Relaxed structures from a DFT study of interstitial F at the prismatic ⟨a⟩ edge dislocation in Ti (P63/mmc)

They can include metastable forms and reference structures, such as a clean host or a free molecule. Learned potentials proposed many of the starting structures, and made any amorphous part.

The defect in the dipole's cell (FTi648), relaxed in PBEsol with the first 432 atoms held:
649
Lattice="39.0903 0 0 1.3669 30.2865 0 0 0 9.1859" pbc="T T T"
Ti 35.373 1.464 0.001
Ti 38.375 1.549 0.001
Ti 20.424 1.571 0.001
Ti 2.349 1.72 0.001
Ti 17.387 1.731 0.001
Ti 5.351 1.794 0.001
Ti 8.366 1.8 0.001
Ti 11.387 1.804 0.001
Ti 14.396 1.802 0.001
Ti 24.913 3.932 0.001
Ti 27.893 3.876 0.001
Ti 30.874 3.868 0.001
Ti 33.861 3.909 0.001
Ti 21.937 4.013 0.001
Ti 36.849 3.979 0.001
Ti 0.764 4.079 0.001
Ti 18.945 4.115 0.001
Ti 3.854 4.269 0.001
Ti 6.862 4.295 0.001
Ti 9.87 4.295 0.001
Ti 12.877 4.305 0.001
Ti 15.878 4.289 0.001
Ti 26.432 6.398 0.001
Ti 29.382 6.362 0.001
Ti 32.337 6.375 0.001
Ti 35.302 6.436 0.001
Ti 23.477 6.478 0.001
Ti 38.282 6.525 0.001
Ti 2.228 6.642 0.002
Ti 20.506 6.574 0.001
Ti 17.483 6.685 0.001
Ti 5.391 6.898 0.001
Ti 8.375 6.884 0.002
Ti 11.351 6.891 0.001
Ti 14.333 6.92 0.001
Ti 27.943 8.894 0.002
Ti 30.827 8.877 0.002
Ti 33.71 8.913 0.002
Ti 25.071 8.961 0.001
Ti 36.578 9 0.001
Ti 22.211 9.059 0.001
Ti 39.423 9.109 0.001
Ti 19.377 9.171 0.001
Ti 3.113 9.296 0.001
Ti 16.602 9.344 0.001
Ti 5.839 9.607 0.001
Ti 8.523 9.632 0
Ti 11.192 9.638 0.001
Ti 13.875 9.627 0
Ti 35.054 11.508 0.001
Ti 23.729 11.575 0.001
Ti 37.869 11.627 0.001
Ti 20.923 11.703 0.001
Ti 1.561 11.802 0.001
Ti 18.141 11.864 0.001
Ti 4.327 12.024 0.001
Ti 15.372 12.058 0
Ti 7.117 12.158 0
Ti 9.85 12.176 0
Ti 12.583 12.172 0
Ti 39.161 14.312 0.001
Ti 19.621 14.385 0.001
Ti 2.85 14.49 0
Ti 16.836 14.532 0
Ti 5.649 14.619 0
Ti 14.035 14.642 0
Ti 8.451 14.713 0
Ti 11.234 14.721 0
Ti 1.383 16.986 0.001
Ti 18.288 17.035 0.001
Ti 4.19 17.102 0
Ti 15.478 17.134 0
Ti 7.008 17.199 0
Ti 12.66 17.216 0
Ti 9.834 17.254 0
Ti 2.712 19.585 0
Ti 16.933 19.626 0.001
Ti 5.546 19.679 0
Ti 8.393 19.742 0
Ti 14.098 19.705 0
Ti 11.25 19.751 0
Ti 4.048 22.139 0
Ti 6.919 22.209 0
Ti 9.806 22.24 0
Ti 12.693 22.23 0
Ti 15.567 22.177 0
Ti 2.381 24.583 0.001
Ti 17.145 24.63 0.001
Ti 5.343 24.656 0.001
Ti 8.299 24.703 0.001
Ti 11.252 24.716 0.001
Ti 14.201 24.69 0
Ti 39.858 26.967 0.001
Ti 3.774 27.076 0.001
Ti 6.763 27.138 0.001
Ti 15.732 27.129 0.001
Ti 18.709 27.059 0.001
Ti 9.754 27.17 0.001
Ti 12.748 27.167 0.001
Ti 38.268 29.313 0.001
Ti 2.236 29.48 0.001
Ti 20.234 29.476 0.001
Ti 5.241 29.573 0.001
Ti 8.236 29.614 0.001
Ti 11.249 29.623 0.001
Ti 14.257 29.614 0.001
Ti 17.243 29.571 0.001
Ti 36.899 0.769 2.298
Ti 0.867 0.935 2.298
Ti 18.854 0.921 2.297
Ti 3.864 1.004 2.298
Ti 6.856 1.041 2.298
Ti 9.875 1.048 2.298
Ti 12.889 1.037 2.298
Ti 15.872 0.995 2.297
Ti 26.385 3.129 2.298
Ti 29.379 3.104 2.298
Ti 32.376 3.125 2.298
Ti 23.403 3.187 2.298
Ti 35.368 3.178 2.298
Ti 20.412 3.292 2.297
Ti 38.373 3.281 2.298
Ti 2.346 3.454 2.298
Ti 5.339 3.489 2.298
Ti 8.357 3.471 2.298
Ti 11.383 3.473 2.298
Ti 14.395 3.491 2.297
Ti 17.376 3.454 2.297
Ti 24.949 5.619 2.298
Ti 27.9 5.572 2.298
Ti 30.854 5.567 2.298
Ti 33.814 5.604 2.298
Ti 22 5.694 2.297
Ti 36.776 5.669 2.298
Ti 0.678 5.772 2.298
Ti 19.022 5.796 2.297
Ti 3.771 5.925 2.298
Ti 6.843 5.861 2.298
Ti 9.865 5.852 2.298
Ti 12.887 5.869 2.298
Ti 15.95 5.94 2.297
Ti 29.377 8.042 2.298
Ti 23.627 8.146 2.298
Ti 26.494 8.072 2.298
Ti 32.266 8.056 2.298
Ti 35.148 8.111 2.298
Ti 20.787 8.239 2.297
Ti 38.002 8.199 2.298
Ti 1.756 8.311 2.298
Ti 7.156 8.42 2.299
Ti 9.861 8.409 2.297
Ti 12.566 8.43 2.298
Ti 17.958 8.35 2.297
Ti 4.507 8.522 2.297
Ti 15.214 8.545 2.297
Ti 27.948 10.547 2.298
Ti 30.805 10.533 2.298
Ti 25.107 10.613 2.298
Ti 33.66 10.571 2.298
Ti 22.278 10.708 2.297
Ti 36.501 10.655 2.298
Ti 19.467 10.822 2.297
Ti 39.325 10.765 2.298
Ti 3.027 10.933 2.298
Ti 8.491 11.031 2.296
Ti 11.216 11.036 2.297
Ti 16.682 10.976 2.297
Ti 5.783 11.106 2.297
Ti 13.925 11.126 2.296
Ti 37.844 13.247 2.298
Ti 20.94 13.322 2.297
Ti 1.539 13.408 2.297
Ti 18.159 13.468 2.297
Ti 4.312 13.583 2.297
Ti 15.382 13.616 2.296
Ti 7.101 13.678 2.296
Ti 9.845 13.676 2.296
Ti 12.59 13.691 2.296
Ti 39.16 15.911 2.297
Ti 2.842 16.089 2.297
Ti 16.836 16.133 2.297
Ti 5.642 16.208 2.297
Ti 14.029 16.231 2.296
Ti 8.444 16.283 2.297
Ti 11.225 16.29 2.296
Ti 1.352 18.601 2.297
Ti 4.16 18.729 2.297
Ti 18.306 18.656 2.297
Ti 6.988 18.82 2.297
Ti 12.653 18.835 2.297
Ti 15.484 18.76 2.297
Ti 9.82 18.866 2.297
Ti 2.621 21.239 2.297
Ti 5.482 21.335 2.297
Ti 16.987 21.277 2.297
Ti 8.358 21.395 2.297
Ti 11.242 21.402 2.297
Ti 14.12 21.357 2.297
Ti 3.851 23.811 2.297
Ti 15.668 23.847 2.297
Ti 6.816 23.886 2.297
Ti 9.772 23.919 2.297
Ti 12.721 23.905 2.297
Ti 2.291 26.268 2.297
Ti 5.279 26.346 2.297
Ti 17.201 26.312 2.297
Ti 8.265 26.399 2.297
Ti 11.247 26.414 2.297
Ti 14.226 26.38 2.297
Ti 39.85 28.698 2.297
Ti 3.764 28.789 2.297
Ti 6.75 28.849 2.297
Ti 15.731 28.833 2.297
Ti 18.706 28.764 2.297
Ti 9.744 28.885 2.297
Ti 12.745 28.879 2.297
Ti 35.373 1.464 4.594
Ti 38.375 1.549 4.594
Ti 20.424 1.571 4.594
Ti 2.349 1.72 4.594
Ti 17.387 1.73 4.594
Ti 5.351 1.794 4.594
Ti 8.366 1.8 4.594
Ti 11.387 1.803 4.594
Ti 14.396 1.802 4.594
Ti 24.913 3.932 4.594
Ti 27.893 3.875 4.594
Ti 30.874 3.868 4.594
Ti 33.861 3.909 4.594
Ti 21.937 4.013 4.594
Ti 36.849 3.979 4.594
Ti 0.764 4.079 4.594
Ti 18.945 4.115 4.594
Ti 3.854 4.269 4.594
Ti 6.862 4.295 4.594
Ti 9.87 4.295 4.594
Ti 12.877 4.305 4.594
Ti 15.878 4.289 4.594
Ti 26.432 6.398 4.594
Ti 29.382 6.362 4.594
Ti 32.337 6.375 4.594
Ti 35.302 6.436 4.594
Ti 23.477 6.478 4.594
Ti 38.282 6.525 4.594
Ti 2.228 6.642 4.595
Ti 20.506 6.574 4.594
Ti 17.483 6.685 4.594
Ti 5.39 6.898 4.594
Ti 8.375 6.884 4.595
Ti 11.351 6.89 4.594
Ti 14.332 6.92 4.594
Ti 27.943 8.894 4.594
Ti 30.827 8.877 4.595
Ti 33.71 8.913 4.595
Ti 25.071 8.961 4.594
Ti 36.578 9 4.594
Ti 22.211 9.059 4.594
Ti 39.423 9.109 4.594
Ti 19.377 9.171 4.594
Ti 3.113 9.296 4.594
Ti 16.602 9.344 4.594
Ti 5.839 9.607 4.594
Ti 8.523 9.632 4.593
Ti 11.192 9.638 4.594
Ti 13.875 9.628 4.593
Ti 35.054 11.508 4.594
Ti 23.729 11.575 4.594
Ti 37.869 11.626 4.594
Ti 20.923 11.703 4.594
Ti 1.561 11.802 4.594
Ti 18.142 11.864 4.594
Ti 4.327 12.024 4.593
Ti 15.372 12.058 4.593
Ti 7.117 12.158 4.593
Ti 9.85 12.176 4.593
Ti 12.583 12.172 4.593
Ti 39.161 14.313 4.594
Ti 19.621 14.385 4.594
Ti 2.85 14.49 4.593
Ti 16.836 14.532 4.593
Ti 5.649 14.619 4.593
Ti 14.035 14.642 4.593
Ti 8.451 14.714 4.593
Ti 11.234 14.721 4.593
Ti 1.383 16.986 4.594
Ti 18.288 17.035 4.594
Ti 4.19 17.102 4.593
Ti 15.478 17.134 4.593
Ti 7.008 17.199 4.593
Ti 12.66 17.216 4.593
Ti 9.834 17.254 4.593
Ti 2.712 19.585 4.593
Ti 16.933 19.626 4.593
Ti 5.546 19.679 4.593
Ti 8.393 19.742 4.593
Ti 14.098 19.705 4.593
Ti 11.25 19.751 4.593
Ti 4.048 22.139 4.593
Ti 6.919 22.209 4.593
Ti 9.806 22.24 4.593
Ti 12.693 22.23 4.593
Ti 15.567 22.177 4.593
Ti 2.381 24.582 4.593
Ti 17.145 24.63 4.593
Ti 5.343 24.656 4.594
Ti 8.299 24.703 4.593
Ti 11.252 24.716 4.593
Ti 14.201 24.69 4.593
Ti 39.858 26.967 4.594
Ti 3.774 27.076 4.594
Ti 6.763 27.138 4.594
Ti 15.732 27.129 4.594
Ti 18.709 27.059 4.594
Ti 9.754 27.17 4.594
Ti 12.748 27.167 4.594
Ti 38.268 29.313 4.594
Ti 2.236 29.48 4.594
Ti 20.234 29.476 4.594
Ti 5.241 29.573 4.594
Ti 8.236 29.614 4.594
Ti 11.249 29.623 4.594
Ti 14.257 29.615 4.594
Ti 17.243 29.571 4.594
Ti 36.899 0.769 6.89
Ti 0.867 0.935 6.891
Ti 18.854 0.92 6.89
Ti 3.864 1.004 6.89
Ti 6.856 1.041 6.891
Ti 9.875 1.048 6.891
Ti 12.889 1.037 6.89
Ti 15.872 0.995 6.89
Ti 26.385 3.129 6.891
Ti 29.379 3.104 6.891
Ti 32.376 3.125 6.891
Ti 23.403 3.187 6.89
Ti 35.368 3.178 6.891
Ti 20.412 3.292 6.89
Ti 38.373 3.281 6.891
Ti 2.346 3.454 6.891
Ti 5.339 3.489 6.891
Ti 8.357 3.471 6.891
Ti 11.383 3.473 6.891
Ti 14.395 3.491 6.89
Ti 17.376 3.454 6.89
Ti 24.949 5.619 6.891
Ti 27.901 5.572 6.891
Ti 30.854 5.567 6.891
Ti 33.814 5.604 6.891
Ti 22 5.694 6.89
Ti 36.776 5.669 6.891
Ti 0.678 5.773 6.891
Ti 19.022 5.796 6.89
Ti 3.771 5.925 6.891
Ti 6.843 5.861 6.89
Ti 9.865 5.852 6.891
Ti 12.887 5.869 6.891
Ti 15.95 5.94 6.89
Ti 29.377 8.042 6.891
Ti 23.627 8.146 6.891
Ti 26.494 8.072 6.891
Ti 32.266 8.056 6.891
Ti 35.148 8.111 6.891
Ti 20.787 8.239 6.89
Ti 38.002 8.199 6.891
Ti 1.756 8.311 6.891
Ti 7.156 8.42 6.893
Ti 9.861 8.409 6.89
Ti 12.566 8.43 6.89
Ti 17.958 8.35 6.89
Ti 4.507 8.522 6.89
Ti 15.214 8.545 6.89
Ti 27.948 10.547 6.891
Ti 30.805 10.533 6.891
Ti 25.107 10.613 6.891
Ti 33.66 10.571 6.891
Ti 22.278 10.708 6.89
Ti 36.501 10.655 6.891
Ti 19.467 10.822 6.89
Ti 39.325 10.765 6.891
Ti 3.027 10.933 6.891
Ti 8.491 11.031 6.889
Ti 11.216 11.037 6.89
Ti 16.682 10.977 6.89
Ti 5.783 11.106 6.89
Ti 13.925 11.126 6.889
Ti 37.844 13.247 6.891
Ti 20.94 13.322 6.89
Ti 1.539 13.408 6.89
Ti 18.159 13.468 6.89
Ti 4.312 13.583 6.89
Ti 15.382 13.616 6.889
Ti 7.101 13.678 6.889
Ti 9.845 13.676 6.89
Ti 12.59 13.691 6.889
Ti 39.16 15.911 6.89
Ti 2.842 16.089 6.89
Ti 16.835 16.133 6.89
Ti 5.642 16.209 6.89
Ti 14.029 16.231 6.89
Ti 8.444 16.283 6.89
Ti 11.226 16.29 6.89
Ti 1.352 18.601 6.89
Ti 4.16 18.729 6.89
Ti 18.306 18.656 6.89
Ti 6.988 18.82 6.89
Ti 12.653 18.835 6.89
Ti 15.484 18.76 6.89
Ti 9.82 18.866 6.89
Ti 2.621 21.239 6.89
Ti 5.482 21.335 6.89
Ti 16.987 21.277 6.89
Ti 8.358 21.395 6.89
Ti 11.242 21.402 6.89
Ti 14.12 21.357 6.89
Ti 3.851 23.811 6.89
Ti 15.668 23.847 6.89
Ti 6.816 23.886 6.89
Ti 9.772 23.919 6.89
Ti 12.721 23.905 6.89
Ti 2.291 26.268 6.89
Ti 5.279 26.346 6.89
Ti 17.201 26.312 6.89
Ti 8.265 26.399 6.89
Ti 11.247 26.414 6.89
Ti 14.226 26.38 6.89
Ti 39.85 28.698 6.89
Ti 3.764 28.789 6.89
Ti 6.75 28.849 6.89
Ti 15.731 28.832 6.89
Ti 18.706 28.764 6.89
Ti 9.744 28.885 6.89
Ti 12.745 28.879 6.89
Ti 26.391 1.42 0.001
Ti 29.392 1.389 0.003
Ti 32.391 1.413 0.001
Ti 23.407 1.485 0.001
Ti 29.387 11.414 0.001
Ti 32.224 11.43 0
Ti 26.555 11.473 -0.001
Ti 33.584 14.031 0.001
Ti 25.191 14.091 0
Ti 36.385 14.144 0
Ti 22.4 14.226 0
Ti 29.396 16.574 0.001
Ti 23.858 16.744 0.003
Ti 37.691 16.821 0.002
Ti 21.079 16.9 0.004
Ti 25.328 19.233 0.029
Ti 33.447 19.15 0.019
Ti 36.199 19.303 0
Ti 38.984 19.469 -0.001
Ti 34.725 21.739 0.001
Ti 24.036 21.836 0.001
Ti 29.391 21.902 0.036
Ti 37.46 21.931 0.001
Ti 1.201 22.044 0
Ti 21.25 21.996 0.004
Ti 18.419 22.096 0
Ti 26.229 24.408 0.005
Ti 32.305 24.43 0.003
Ti 20.109 24.547 0.001
Ti 38.479 24.479 0.002
Ti 27.745 26.819 0.004
Ti 30.779 26.816 0.011
Ti 21.716 26.934 -0.001
Ti 32.285 29.229 0.006
Ti 23.256 29.333 0
Ti 26.241 29.267 0.006
Ti 35.284 29.259 0
Ti 24.87 0.696 2.297
Ti 27.875 0.665 2.298
Ti 30.901 0.664 2.298
Ti 33.9 0.69 2.298
Ti 21.879 0.77 2.297
Ti 29.375 13.024 2.298
Ti 32.211 13.046 2.298
Ti 26.549 13.087 2.298
Ti 35.033 13.134 2.298
Ti 23.735 13.192 2.297
Ti 30.779 15.528 2.298
Ti 27.975 15.557 2.298
Ti 33.581 15.609 2.297
Ti 25.178 15.668 2.297
Ti 36.378 15.738 2.297
Ti 22.392 15.823 2.297
Ti 19.614 15.988 2.297
Ti 32.115 18.041 2.297
Ti 26.635 18.076 2.297
Ti 29.387 18.061 2.297
Ti 34.911 18.197 2.297
Ti 23.848 18.319 2.297
Ti 37.667 18.42 2.297
Ti 21.092 18.516 2.297
Ti 27.988 20.454 2.297
Ti 30.796 20.467 2.297
Ti 33.411 20.643 2.297
Ti 25.388 20.818 2.297
Ti 36.116 20.92 2.297
Ti 22.638 21.032 2.297
Ti 38.878 21.118 2.297
Ti 19.832 21.175 2.297
F 29.374 21.974 2.296
Ti 33.78 23.398 2.297
Ti 24.704 23.532 2.298
Ti 27.669 23.459 2.298
Ti 30.892 23.513 2.297
Ti 36.914 23.603 2.297
Ti 21.63 23.66 2.297
Ti 39.957 23.714 2.297
Ti 18.632 23.76 2.297
Ti 26.224 26.025 2.297
Ti 29.253 25.99 2.297
Ti 32.318 26.02 2.297
Ti 35.305 25.998 2.297
Ti 23.192 26.102 2.297
Ti 20.18 26.227 2.297
Ti 38.378 26.166 2.297
Ti 24.715 28.527 2.297
Ti 27.743 28.497 2.297
Ti 30.753 28.498 2.297
Ti 33.8 28.483 2.297
Ti 36.793 28.531 2.297
Ti 21.699 28.66 2.297
Ti 26.39 1.419 4.595
Ti 29.393 1.389 4.593
Ti 32.391 1.413 4.595
Ti 23.407 1.484 4.594
Ti 29.387 11.414 4.595
Ti 32.224 11.43 4.596
Ti 26.555 11.473 4.596
Ti 27.995 14 4.598
Ti 30.784 13.969 4.598
Ti 33.584 14.031 4.595
Ti 25.191 14.091 4.595
Ti 36.385 14.144 4.595
Ti 22.4 14.226 4.595
Ti 26.636 16.609 4.609
Ti 29.396 16.574 4.594
Ti 32.135 16.566 4.605
Ti 23.858 16.744 4.592
Ti 34.917 16.656 4.595
Ti 37.691 16.822 4.592
Ti 21.079 16.9 4.591
Ti 25.328 19.233 4.566
Ti 28.03 19.213 4.613
Ti 33.447 19.151 4.575
Ti 30.751 19.254 4.611
Ti 36.199 19.303 4.593
Ti 22.553 19.39 4.596
Ti 19.755 19.528 4.596
Ti 38.984 19.469 4.595
Ti 34.725 21.739 4.595
Ti 24.036 21.836 4.593
Ti 29.391 21.901 4.558
Ti 32.1 21.868 4.629
Ti 37.46 21.931 4.593
Ti 1.201 22.044 4.594
Ti 21.25 21.996 4.591
Ti 18.419 22.096 4.594
Ti 35.368 24.343 4.599
Ti 23.113 24.428 4.6
Ti 26.229 24.408 4.59
Ti 32.306 24.429 4.592
Ti 20.109 24.547 4.593
Ti 29.262 24.461 4.631
Ti 38.479 24.479 4.592
Ti 24.729 26.813 4.599
Ti 27.744 26.818 4.59
Ti 30.779 26.816 4.583
Ti 33.819 26.789 4.602
Ti 36.806 26.797 4.598
Ti 21.715 26.934 4.596
Ti 29.255 29.238 4.6
Ti 32.286 29.229 4.589
Ti 23.256 29.333 4.595
Ti 26.241 29.267 4.588
Ti 35.284 29.259 4.595
Ti 26.707 21.836 4.662
Ti 24.87 0.693 6.891
Ti 27.879 0.672 6.891
Ti 30.898 0.661 6.891
Ti 33.9 0.689 6.891
Ti 21.878 0.77 6.89
Ti 29.375 13.027 6.891
Ti 26.549 13.097 6.891
Ti 32.211 13.054 6.891
Ti 35.032 13.137 6.891
Ti 23.737 13.194 6.89
Ti 27.984 15.582 6.891
Ti 30.769 15.551 6.891
Ti 33.578 15.617 6.891
Ti 25.177 15.68 6.89
Ti 36.379 15.744 6.89
Ti 22.392 15.83 6.89
Ti 19.617 15.988 6.89
Ti 29.385 18.091 6.891
Ti 32.122 18.097 6.89
Ti 26.625 18.152 6.89
Ti 34.893 18.21 6.89
Ti 23.869 18.316 6.89
Ti 37.662 18.416 6.89
Ti 21.095 18.507 6.89
Ti 33.402 20.623 6.89
Ti 28.096 20.673 6.89
Ti 30.724 20.665 6.89
Ti 25.368 20.751 6.89
Ti 36.113 20.926 6.89
Ti 22.631 21.038 6.89
Ti 38.876 21.119 6.89
Ti 19.835 21.178 6.89
Ti 33.748 23.348 6.89
Ti 27.803 23.415 6.89
Ti 30.759 23.409 6.89
Ti 24.733 23.481 6.891
Ti 36.921 23.603 6.89
Ti 21.625 23.655 6.89
Ti 39.958 23.715 6.89
Ti 18.63 23.763 6.89
Ti 26.256 26.008 6.89
Ti 29.264 26.04 6.89
Ti 32.268 25.995 6.89
Ti 35.284 25.986 6.89
Ti 23.205 26.095 6.89
Ti 20.181 26.225 6.89
Ti 38.381 26.164 6.89
Ti 24.723 28.529 6.89
Ti 27.722 28.502 6.89
Ti 30.774 28.492 6.89
Ti 33.789 28.485 6.89
Ti 36.787 28.529 6.89
Ti 21.702 28.658 6.89
Ti 26.707 21.836 9.117
Ti 32.101 21.868 9.149
Ti 29.262 24.462 9.148
Ti 27.995 14 9.183
Ti 30.784 13.969 9.183
Ti 26.636 16.609 9.172
Ti 32.135 16.566 9.175
Ti 34.917 16.656 9.185
Ti 28.03 19.214 9.167
Ti 30.751 19.255 9.17
Ti 22.553 19.39 9.185
Ti 19.755 19.528 9.185
Ti 35.367 24.343 9.181
Ti 23.114 24.428 9.18
Ti 24.729 26.813 9.182
Ti 33.819 26.79 9.179
Ti 36.806 26.797 9.183
Ti 29.254 29.238 9.18

The defect in the perfect supercell (FTi256), relaxed in PBEsol with the first 40 atoms held:
257
Lattice="23.2114 0 0 11.6057 20.1017 0 0 0 9.1859" pbc="T T T"
Ti 13.056 4.188 0
Ti 13.056 9.213 0
Ti 8.704 11.726 0
Ti 17.409 11.726 0
Ti 21.761 14.239 0
Ti 24.662 14.239 0
Ti 27.564 14.239 0
Ti 23.212 16.751 0
Ti 26.113 16.751 0
Ti 24.662 19.264 0
Ti 13.056 0.838 2.297
Ti 13.056 5.863 2.297
Ti 11.606 8.376 2.297
Ti 14.507 8.376 2.297
Ti 10.155 10.888 2.297
Ti 13.056 10.888 2.297
Ti 15.958 10.888 2.297
Ti 20.31 13.401 2.297
Ti 29.014 13.401 2.297
Ti 24.662 15.914 2.297
Ti 13.056 4.188 4.593
Ti 13.056 9.213 4.593
Ti 8.704 11.726 4.593
Ti 17.409 11.726 4.593
Ti 21.761 14.239 4.593
Ti 24.662 14.239 4.593
Ti 27.564 14.239 4.593
Ti 23.212 16.751 4.593
Ti 26.113 16.751 4.593
Ti 24.662 19.264 4.593
Ti 13.056 0.838 6.889
Ti 13.056 5.863 6.889
Ti 11.606 8.376 6.889
Ti 14.507 8.376 6.889
Ti 10.155 10.888 6.889
Ti 13.056 10.888 6.889
Ti 15.958 10.888 6.889
Ti 20.31 13.401 6.889
Ti 29.014 13.401 6.889
Ti 24.662 15.914 6.889
Ti 2.915 1.668 0.013
Ti 5.818 1.685 0.009
Ti 8.712 1.675 0.001
Ti 11.608 1.676 0.001
Ti 14.506 1.676 0.001
Ti 17.403 1.676 0.001
Ti 20.296 1.684 0.009
Ti 23.2 1.671 0.014
Ti 10.162 4.189 0
Ti 15.951 4.189 0
Ti 24.663 4.204 0.014
Ti 11.608 6.702 0
Ti 14.506 6.703 0
Ti 23.197 6.71 0.008
Ti 26.129 6.71 0.008
Ti 7.258 9.219 0
Ti 10.158 9.215 0
Ti 15.957 9.215 0
Ti 18.856 9.219 0
Ti 21.759 9.22 0
Ti 24.663 9.208 0.002
Ti 27.568 9.22 0.001
Ti 11.607 11.724 0
Ti 14.508 11.724 0
Ti 20.309 11.728 0.001
Ti 23.211 11.727 0.001
Ti 26.115 11.727 0.001
Ti 29.016 11.729 0.001
Ti 10.153 14.233 0
Ti 15.961 14.233 0
Ti 18.861 14.237 0.001
Ti 30.465 14.238 0.001
Ti 17.413 16.746 0.001
Ti 31.913 16.747 0.001
Ti 20.31 16.751 0.001
Ti 29.015 16.75 0.001
Ti 15.958 19.248 0.009
Ti 33.368 19.248 0.009
Ti 18.855 19.267 0.002
Ti 21.762 19.265 0.001
Ti 27.563 19.266 0.001
Ti 30.47 19.267 0.003
Ti 1.449 0.762 2.215
Ti 2.967 3.387 2.215
Ti 23.146 3.387 2.215
Ti 4.372 0.825 2.287
Ti 7.26 0.838 2.299
Ti 10.157 0.837 2.299
Ti 15.954 0.837 2.299
Ti 18.85 0.838 2.299
Ti 21.739 0.824 2.287
Ti 8.705 3.349 2.295
Ti 11.606 3.35 2.297
Ti 14.504 3.35 2.297
Ti 17.405 3.349 2.295
Ti 5.807 3.362 2.285
Ti 20.304 3.362 2.283
Ti 4.364 5.861 2.284
Ti 7.259 5.867 2.298
Ti 10.154 5.864 2.296
Ti 15.957 5.864 2.296
Ti 18.852 5.866 2.298
Ti 21.747 5.861 2.284
Ti 24.662 5.888 2.286
Ti 5.802 8.377 2.295
Ti 8.705 8.375 2.296
Ti 17.407 8.375 2.296
Ti 20.309 8.378 2.295
Ti 23.206 8.382 2.298
Ti 26.117 8.382 2.299
Ti 7.253 10.889 2.297
Ti 18.858 10.89 2.297
Ti 21.759 10.89 2.299
Ti 24.661 10.892 2.295
Ti 27.564 10.891 2.299
Ti 8.702 13.398 2.297
Ti 11.605 13.4 2.296
Ti 14.506 13.399 2.296
Ti 17.409 13.399 2.297
Ti 23.21 13.402 2.297
Ti 26.112 13.402 2.297
Ti 10.152 15.911 2.295
Ti 13.056 15.906 2.298
Ti 15.959 15.912 2.296
Ti 18.86 15.911 2.299
Ti 21.761 15.913 2.297
Ti 27.562 15.913 2.297
Ti 30.463 15.912 2.299
Ti 11.612 18.415 2.284
Ti 14.498 18.416 2.285
Ti 17.41 18.419 2.298
Ti 20.311 18.425 2.295
Ti 23.211 18.425 2.297
Ti 26.111 18.426 2.297
Ti 29.01 18.424 2.295
Ti 31.912 18.419 2.299
F 1.449 2.512 3.445
Ti 5.809 1.664 4.607
Ti 8.707 1.676 4.595
Ti 11.608 1.676 4.593
Ti 14.507 1.676 4.593
Ti 17.407 1.676 4.596
Ti 20.305 1.663 4.607
Ti 4.373 4.2 4.605
Ti 7.262 4.188 4.592
Ti 10.158 4.189 4.591
Ti 15.955 4.189 4.591
Ti 18.853 4.188 4.592
Ti 21.74 4.2 4.605
Ti 5.807 6.708 4.592
Ti 8.708 6.703 4.595
Ti 11.607 6.702 4.593
Ti 14.507 6.702 4.593
Ti 17.407 6.702 4.595
Ti 20.308 6.708 4.591
Ti 23.22 6.711 4.606
Ti 26.107 6.713 4.607
Ti 7.256 9.216 4.591
Ti 10.157 9.214 4.593
Ti 15.958 9.214 4.593
Ti 18.859 9.216 4.591
Ti 21.76 9.215 4.595
Ti 24.663 9.221 4.591
Ti 27.566 9.216 4.595
Ti 11.607 11.726 4.593
Ti 14.508 11.725 4.593
Ti 20.31 11.728 4.592
Ti 23.213 11.727 4.594
Ti 26.113 11.728 4.594
Ti 29.017 11.728 4.593
Ti 10.155 14.236 4.591
Ti 13.057 14.236 4.595
Ti 15.96 14.236 4.591
Ti 18.861 14.237 4.592
Ti 30.466 14.238 4.593
Ti 11.603 16.745 4.591
Ti 14.512 16.746 4.592
Ti 17.41 16.75 4.595
Ti 20.312 16.752 4.594
Ti 29.014 16.753 4.594
Ti 31.917 16.75 4.596
Ti 13.057 19.24 4.605
Ti 15.971 19.266 4.606
Ti 18.866 19.261 4.592
Ti 21.762 19.264 4.594
Ti 27.564 19.263 4.594
Ti 30.459 19.261 4.592
Ti 33.354 19.266 4.607
Ti 2.967 1.639 4.675
Ti 23.147 1.637 4.677
Ti 24.664 4.263 4.675
Ti 1.449 0.821 6.878
Ti 4.382 0.82 6.918
Ti 7.265 0.832 6.893
Ti 10.161 0.836 6.89
Ti 15.95 0.836 6.89
Ti 18.846 0.831 6.894
Ti 21.729 0.821 6.92
Ti 5.816 3.341 6.883
Ti 8.709 3.35 6.89
Ti 11.606 3.349 6.889
Ti 14.504 3.35 6.889
Ti 20.294 3.341 6.882
Ti 2.911 3.357 6.879
Ti 17.4 3.351 6.889
Ti 23.198 3.358 6.878
Ti 4.351 5.88 6.882
Ti 7.248 5.86 6.888
Ti 10.155 5.862 6.889
Ti 15.956 5.861 6.889
Ti 18.864 5.86 6.888
Ti 21.759 5.88 6.882
Ti 24.661 5.897 6.918
Ti 5.805 8.38 6.889
Ti 8.703 8.377 6.889
Ti 17.408 8.377 6.889
Ti 20.305 8.381 6.889
Ti 23.209 8.389 6.892
Ti 26.114 8.39 6.893
Ti 7.253 10.889 6.889
Ti 18.858 10.89 6.889
Ti 21.758 10.894 6.89
Ti 24.661 10.893 6.892
Ti 27.565 10.895 6.89
Ti 8.702 13.399 6.889
Ti 11.603 13.401 6.889
Ti 14.508 13.4 6.889
Ti 17.409 13.399 6.889
Ti 23.21 13.403 6.89
Ti 26.111 13.403 6.89
Ti 10.151 15.907 6.89
Ti 13.056 15.919 6.889
Ti 15.96 15.907 6.889
Ti 18.862 15.908 6.89
Ti 21.762 15.912 6.89
Ti 27.561 15.913 6.89
Ti 30.46 15.908 6.89
Ti 11.589 18.416 6.882
Ti 14.521 18.417 6.882
Ti 17.418 18.418 6.893
Ti 20.313 18.424 6.892
Ti 23.211 18.425 6.89
Ti 26.11 18.425 6.89
Ti 29.008 18.424 6.893
Ti 31.903 18.418 6.894
Ti 4.383 4.206 9.157
Ti 7.267 4.194 9.183
Ti 18.846 4.194 9.183
Ti 21.73 4.206 9.158
Ti 5.814 6.709 9.183
Ti 8.71 6.704 9.183
Ti 17.405 6.704 9.183
Ti 20.3 6.71 9.184
Ti 13.057 14.234 9.183
Ti 11.605 16.738 9.184
Ti 14.51 16.738 9.184
Ti 13.056 19.229 9.159
